Relaxed crystal structures

NbSi15B8P8 (C2), relaxed in r2SCAN:
{"group": "C2", "cell": {"a": 9.966, "b": 9.957, "c": 11.1, "beta": 116.45}, "sites": [["Nb", "2a", 0, 0, 0], ["Si", "2a", 0, 0.5075, 0], ["Si", "2b", 0, 0.2577, 0.5], ["Si", "2b", 0, 0.7569, 0.5], ["Si", "4c", 0.0966, 0.533, 0.7479], ["Si", "4c", 0.1014, 0.0312, 0.7478], ["Si", "4c", 0.1012, 0.2835, 0.2508], ["Si", "4c", 0.1039, 0.7773, 0.2539], ["Si", "4c", 0.2468, 0.0551, 0.4953], ["Si", "4c", 0.2485, 0.3066, 0.9985], ["B", "4c", 0.0611, 0.1574, 0.3736], ["B", "4c", 0.0615, 0.4076, 0.8746], ["B", "4c", 0.0652, 0.8956, 0.8635], ["B", "4c", 0.0676, 0.6538, 0.3802], ["P", "4c", 0.1872, 0.4063, 0.6264], ["P", "4c", 0.1875, 0.9073, 0.6218], ["P", "4c", 0.1877, 0.6557, 0.1247], ["P", "4c", 0.195, 0.1609, 0.1307]]}

CuSi15B8P8 (C2), relaxed in r2SCAN:
{"group": "C2", "cell": {"a": 9.896, "b": 9.92, "c": 11.013, "beta": 115.96}, "sites": [["Cu", "2a", 0, 0, 0], ["Si", "2a", 0, 0.4919, 0], ["Si", "2b", 0, 0.2441, 0.5], ["Si", "2b", 0, 0.7428, 0.5], ["Si", "4c", 0.0977, 0.5199, 0.7493], ["Si", "4c", 0.0989, 0.0188, 0.7511], ["Si", "4c", 0.1035, 0.2669, 0.2477], ["Si", "4c", 0.1053, 0.7641, 0.2523], ["Si", "4c", 0.2462, 0.0409, 0.497], ["Si", "4c", 0.2493, 0.2926, 0.9966], ["B", "4c", 0.061, 0.392, 0.8739], ["B", "4c", 0.0623, 0.1436, 0.3734], ["B", "4c", 0.0634, 0.8814, 0.869], ["B", "4c", 0.0674, 0.6398, 0.3793], ["P", "4c", 0.1861, 0.8921, 0.625], ["P", "4c", 0.1869, 0.3926, 0.6258], ["P", "4c", 0.1881, 0.6401, 0.1246], ["P", "4c", 0.192, 0.1399, 0.1253]]}

PtSi15B8P8 (C2), relaxed in r2SCAN:
{"group": "C2", "cell": {"a": 9.973, "b": 9.933, "c": 10.992, "beta": 116.28}, "sites": [["Pt", "2a", 0, 0, 0], ["Si", "2a", 0, 0.4916, 0], ["Si", "2b", 0, 0.2433, 0.5], ["Si", "2b", 0, 0.7414, 0.5], ["Si", "4c", 0.0955, 0.5179, 0.7488], ["Si", "4c", 0.1014, 0.018, 0.7504], ["Si", "4c", 0.103, 0.2648, 0.2472], ["Si", "4c", 0.1044, 0.7644, 0.252], ["Si", "4c", 0.2467, 0.0399, 0.4972], ["Si", "4c", 0.2488, 0.2933, 0.9954], ["B", "4c", 0.0596, 0.391, 0.8737], ["B", "4c", 0.0618, 0.1419, 0.3733], ["B", "4c", 0.064, 0.8851, 0.8725], ["B", "4c", 0.0676, 0.6398, 0.3791], ["P", "4c", 0.1871, 0.3921, 0.6265], ["P", "4c", 0.1871, 0.6404, 0.1248], ["P", "4c", 0.1867, 0.8902, 0.6252], ["P", "4c", 0.197, 0.1413, 0.1243]]}

OsSi15B8P8 (C2), relaxed in r2SCAN:
{"group": "C2", "cell": {"a": 9.919, "b": 9.95, "c": 11.013, "beta": 116.37}, "sites": [["Os", "2a", 0, -0.003, 0], ["Si", "2a", 0, 0.4921, 0], ["Si", "2b", 0, 0.2422, 0.5], ["Si", "2b", 0, 0.7418, 0.5], ["Si", "4c", 0.0998, 0.5171, 0.75], ["Si", "4c", 0.0994, 0.0174, 0.7497], ["Si", "4c", 0.1017, 0.2667, 0.2489], ["Si", "4c", 0.1052, 0.7642, 0.2526], ["Si", "4c", 0.249, 0.0402, 0.499], ["Si", "4c", 0.2479, 0.2916, 0.997], ["B", "4c", 0.0609, 0.3918, 0.8739], ["B", "4c", 0.0631, 0.142, 0.3745], ["B", "4c", 0.0604, 0.8876, 0.8731], ["B", "4c", 0.0642, 0.6402, 0.3769], ["P", "4c", 0.1864, 0.3915, 0.6248], ["P", "4c", 0.1887, 0.6402, 0.1249], ["P", "4c", 0.1865, 0.8909, 0.6249], ["P", "4c", 0.1866, 0.1391, 0.1225]]}

NbSi15B8P8 (C2), relaxed in r2SCANh:
{"group": "C2", "cell": {"a": 9.963, "b": 9.954, "c": 11.081, "beta": 116.49}, "sites": [["Nb", "2a", 0, 0, 0], ["Si", "2a", 0, 0.5076, 0], ["Si", "2b", 0, 0.2578, 0.5], ["Si", "2b", 0, 0.7569, 0.5], ["Si", "4c", 0.0966, 0.5331, 0.7478], ["Si", "4c", 0.1014, 0.0312, 0.7478], ["Si", "4c", 0.1012, 0.2837, 0.2508], ["Si", "4c", 0.104, 0.7775, 0.254], ["Si", "4c", 0.2467, 0.0553, 0.4953], ["Si", "4c", 0.2485, 0.3066, 0.9985], ["B", "4c", 0.061, 0.1575, 0.3735], ["B", "4c", 0.0616, 0.4078, 0.8746], ["B", "4c", 0.065, 0.8958, 0.8636], ["B", "4c", 0.0677, 0.6539, 0.3802], ["P", "4c", 0.1872, 0.4065, 0.6264], ["P", "4c", 0.1874, 0.9074, 0.6218], ["P", "4c", 0.1877, 0.6558, 0.1248], ["P", "4c", 0.1953, 0.1613, 0.1308]]}

AgSi15B8P8 (C2), relaxed in r2SCAN:
{"group": "C2", "cell": {"a": 9.918, "b": 9.933, "c": 11.127, "beta": 116.05}, "sites": [["Ag", "2a", 0, 0, 0], ["Si", "2a", 0, 0.5027, 0], ["Si", "2b", 0, 0.2549, 0.5], ["Si", "2b", 0, 0.7523, 0.5], ["Si", "4c", 0.0954, 0.53, 0.7477], ["Si", "4c", 0.1022, 0.0284, 0.7471], ["Si", "4c", 0.1034, 0.2792, 0.2495], ["Si", "4c", 0.1052, 0.7712, 0.2555], ["Si", "4c", 0.2443, 0.0507, 0.4927], ["Si", "4c", 0.2483, 0.3033, 0.9955], ["B", "4c", 0.0605, 0.1547, 0.3726], ["B", "4c", 0.0607, 0.4037, 0.8739], ["B", "4c", 0.0698, 0.6478, 0.3826], ["B", "4c", 0.0697, 0.8846, 0.858], ["P", "4c", 0.187, 0.6511, 0.1248], ["P", "4c", 0.187, 0.9033, 0.6206], ["P", "4c", 0.1878, 0.4025, 0.6276], ["P", "4c", 0.2003, 0.1579, 0.1325]]}

PdSi15B8P8 (C2), relaxed in r2SCAN:
{"group": "C2", "cell": {"a": 9.962, "b": 9.919, "c": 11.011, "beta": 116.18}, "sites": [["Pd", "2a", 0, 0, 0], ["Si", "2a", 0, 0.4968, 0], ["Si", "2b", 0, 0.2491, 0.5], ["Si", "2b", 0, 0.747, 0.5], ["Si", "4c", 0.0955, 0.524, 0.7488], ["Si", "4c", 0.1016, 0.0236, 0.7497], ["Si", "4c", 0.1034, 0.2702, 0.2471], ["Si", "4c", 0.105, 0.7694, 0.2527], ["Si", "4c", 0.246, 0.0453, 0.4964], ["Si", "4c", 0.2483, 0.2982, 0.9953], ["B", "4c", 0.0596, 0.3965, 0.8736], ["B", "4c", 0.0616, 0.1478, 0.3732], ["B", "4c", 0.0659, 0.8875, 0.8687], ["B", "4c", 0.0683, 0.6449, 0.3798], ["P", "4c", 0.187, 0.3978, 0.6266], ["P", "4c", 0.1872, 0.6458, 0.1248], ["P", "4c", 0.1869, 0.8959, 0.6246], ["P", "4c", 0.197, 0.1465, 0.125]]}

RuSi15B8P8 (C2), relaxed in r2SCAN:
{"group": "C2", "cell": {"a": 9.918, "b": 9.938, "c": 11.014, "beta": 116.45}, "sites": [["Ru", "2a", 0, 0, 0], ["Si", "2a", 0, 0.4977, 0], ["Si", "2b", 0, 0.2479, 0.5], ["Si", "2b", 0, 0.7476, 0.5], ["Si", "4c", 0.0995, 0.0231, 0.7494], ["Si", "4c", 0.1006, 0.5227, 0.7506], ["Si", "4c", 0.1015, 0.2717, 0.2486], ["Si", "4c", 0.1047, 0.7704, 0.2521], ["Si", "4c", 0.2475, 0.2967, 0.9974], ["Si", "4c", 0.2494, 0.0458, 0.4994], ["B", "4c", 0.0609, 0.3973, 0.874], ["B", "4c", 0.0619, 0.893, 0.8722], ["B", "4c", 0.0632, 0.1477, 0.3748], ["B", "4c", 0.0636, 0.6461, 0.3764], ["P", "4c", 0.1853, 0.1438, 0.1219], ["P", "4c", 0.1864, 0.3973, 0.6249], ["P", "4c", 0.1869, 0.8965, 0.6251], ["P", "4c", 0.1886, 0.6462, 0.1249]]}

TaSi15B8P8 (C2), relaxed in r2SCAN:
{"group": "C2", "cell": {"a": 9.967, "b": 9.958, "c": 11.085, "beta": 116.37}, "sites": [["Ta", "2a", 0, 0, 0], ["Si", "2a", 0, 0.5037, 0], ["Si", "2b", 0, 0.2538, 0.5], ["Si", "2b", 0, 0.7531, 0.5], ["Si", "4c", 0.0959, 0.5292, 0.7475], ["Si", "4c", 0.101, 0.0273, 0.7485], ["Si", "4c", 0.1012, 0.2798, 0.2507], ["Si", "4c", 0.1041, 0.7738, 0.2537], ["Si", "4c", 0.2467, 0.0514, 0.4955], ["Si", "4c", 0.2491, 0.3036, 0.998], ["B", "4c", 0.0611, 0.1534, 0.3735], ["B", "4c", 0.0614, 0.4038, 0.8745], ["B", "4c", 0.064, 0.8924, 0.865], ["B", "4c", 0.0679, 0.6503, 0.3802], ["P", "4c", 0.187, 0.4025, 0.6262], ["P", "4c", 0.1872, 0.9034, 0.6222], ["P", "4c", 0.1879, 0.6516, 0.1247], ["P", "4c", 0.1957, 0.1573, 0.1306]]}

AuSi15B8P8 (C2), relaxed in r2SCAN:
{"group": "C2", "cell": {"a": 9.919, "b": 9.942, "c": 11.086, "beta": 115.92}, "sites": [["Au", "2a", 0, 0, 0], ["Si", "2a", 0, 0.4943, 0], ["Si", "2b", 0, 0.2465, 0.5], ["Si", "2b", 0, 0.7439, 0.5], ["Si", "4c", 0.0945, 0.5211, 0.747], ["Si", "4c", 0.1009, 0.0202, 0.7484], ["Si", "4c", 0.1035, 0.2708, 0.2495], ["Si", "4c", 0.1056, 0.7636, 0.2549], ["Si", "4c", 0.2444, 0.0427, 0.4939], ["Si", "4c", 0.2493, 0.2951, 0.996], ["B", "4c", 0.0608, 0.1461, 0.3727], ["B", "4c", 0.0608, 0.3946, 0.874], ["B", "4c", 0.0651, 0.8802, 0.8634], ["B", "4c", 0.0699, 0.6401, 0.3819], ["P", "4c", 0.1862, 0.8947, 0.622], ["P", "4c", 0.1875, 0.6423, 0.1248], ["P", "4c", 0.1876, 0.3942, 0.6269], ["P", "4c", 0.2016, 0.149, 0.133]]}
